Relaxed structures from a DFT study of gaseous Rh(acac)3; name: tris(acetylacetonato)rhodium

They can include metastable forms and fragments. An ion may have rearranged or come apart. Learned potentials proposed many of the starting structures.

The cation of Rh(acac)3 (15 C, 21 H, 6 O and 1 Rh atoms, charge +1, doublet), relaxed in ωB97X-D3(BJ):
43
pbc="F F F"
Rh -0.158 0.034 -0.275
C 1.027 -0.345 3.792
C 0.933 -0.616 2.315
O 0.062 0.1 1.701
C 1.76 -1.579 1.725
C 1.799 -1.941 0.365
C 2.738 -3.022 -0.096
O 1.095 -1.435 -0.573
H 0.023 -0.379 4.239
H 1.418 0.675 3.936
H 1.685 -1.057 4.305
H 2.446 -2.105 2.387
H 2.157 -3.817 -0.587
H 3.42 -2.602 -0.851
H 3.321 -3.447 0.73
C -3.547 -2.147 1.207
C -2.615 -1.042 0.809
O -1.669 -1.29 0.042
C -2.884 0.295 1.327
C -2.377 1.549 0.778
C -3.071 2.817 1.173
O -1.424 1.599 -0.018
H -3.536 -2.257 2.304
H -4.579 -1.902 0.91
H -3.237 -3.088 0.736
H -3.667 0.376 2.087
H -2.953 2.964 2.259
H -2.634 3.668 0.636
H -4.15 2.75 0.963
C 3.081 2.477 -1.41
C 1.869 1.596 -1.547
O 1.344 1.271 -0.42
C 1.411 1.221 -2.813
C 0.253 0.472 -3.089
C -0.146 0.203 -4.514
O -0.537 -0.025 -2.219
H 3.523 2.727 -2.382
H 3.829 1.966 -0.784
H 2.795 3.403 -0.888
H 1.982 1.579 -3.669
H 0.509 0.71 -5.233
H -0.111 -0.883 -4.69
H -1.186 0.527 -4.667

The anion of Rh(acac)3 (15 C, 21 H, 6 O and 1 Rh atoms, charge -1, doublet), relaxed in ωB97X-D3(BJ):
43
pbc="F F F"
Rh 0.01 0.022 -0.067
C 1.469 -0.998 3.89
C 1.242 -1.141 2.39
O 0.542 -0.21 1.9
C 1.817 -2.254 1.748
C 1.747 -2.616 0.367
C 2.474 -3.898 -0.044
O 1.157 -2.011 -0.546
H 0.491 -0.968 4.396
H 1.969 -0.036 4.084
H 2.073 -1.815 4.312
H 2.388 -2.927 2.391
H 1.741 -4.593 -0.483
H 3.206 -3.652 -0.829
H 2.99 -4.394 0.791
C -3.928 -1.537 0.874
C -2.834 -0.496 0.673
O -1.732 -0.994 0.307
C -3.166 0.851 0.913
C -2.331 2.005 0.795
C -2.971 3.353 1.133
O -1.137 2.043 0.448
H -4.884 -1.099 1.195
H -4.076 -2.083 -0.071
H -3.59 -2.268 1.626
H -4.195 1.035 1.23
H -2.409 3.809 1.963
H -2.871 4.02 0.262
H -4.032 3.275 1.412
C -0.558 0.941 -4.244
C 0.091 0.858 -2.873
O -0.604 0.272 -2.002
C 1.373 1.426 -2.701
C 2.126 1.449 -1.505
C 3.494 2.109 -1.525
O 1.791 0.976 -0.387
H 0.074 1.455 -4.983
H -1.518 1.473 -4.153
H -0.777 -0.078 -4.598
H 1.827 1.894 -3.577
H 3.756 2.515 -2.512
H 3.51 2.92 -0.78
H 4.251 1.368 -1.222
